Relaxed structures: BaB2SnO6

In BaB2SnO6, a fraction x of the B atoms was replaced by Al. Every composition used one cell of 10 atoms with 2 of these sites, and the atoms and the lattice relaxed.

BaB2SnO6 (R-3), relaxed in vdW-DF2 (VASP):
{"group": "R-3", "cell": {"a": 5.136, "c": 18.052}, "sites": [["B", "6c", 0, 0, 0.2319], ["Ba", "3a", 0, 0, 0], ["O", "18f", 0.0372, 0.6054, 0.9025], ["Sn", "3b", 0, 0, 0.5]]}

BaAlBSnO6 (R3), relaxed in PBEsol (our DFT code):
{"group": "R3", "cell": {"a": 5.139, "c": 18.114}, "sites": [["Al", "3a", 0, 0, 0.8054], ["B", "3a", 0, 0, 0.2203], ["Ba", "3a", 0, 0, 0.0109], ["O", "9b", 0.0485, 0.3395, 0.4331], ["O", "9b", 0.0615, 0.6713, 0.8897], ["Sn", "3a", 0, 0, 0.4951]]}

BaAlBSnO6 (R3), relaxed in vdW-DF2 (VASP):
{"group": "R3", "cell": {"a": 5.348, "c": 18.123}, "sites": [["Al", "3a", 0, 0, 0.7784], ["B", "3a", 0, 0, 0.2295], ["Ba", "3a", 0, 0, 0.0003], ["O", "9b", 0.0035, 0.3819, 0.0978], ["O", "9b", 0.0434, 0.7603, 0.2328], ["Sn", "3a", 0, 0, 0.5001]]}

BaAl2SnO6 (R-3), relaxed in vdW-DF2 (VASP):
{"group": "R-3", "cell": {"a": 5.238, "c": 19.229}, "sites": [["Al", "6c", 0, 0, 0.175], ["Ba", "3a", 0, 0, 0], ["O", "18f", 0.0031, 0.3558, 0.5535], ["Sn", "3b", 0, 0, 0.5]]}
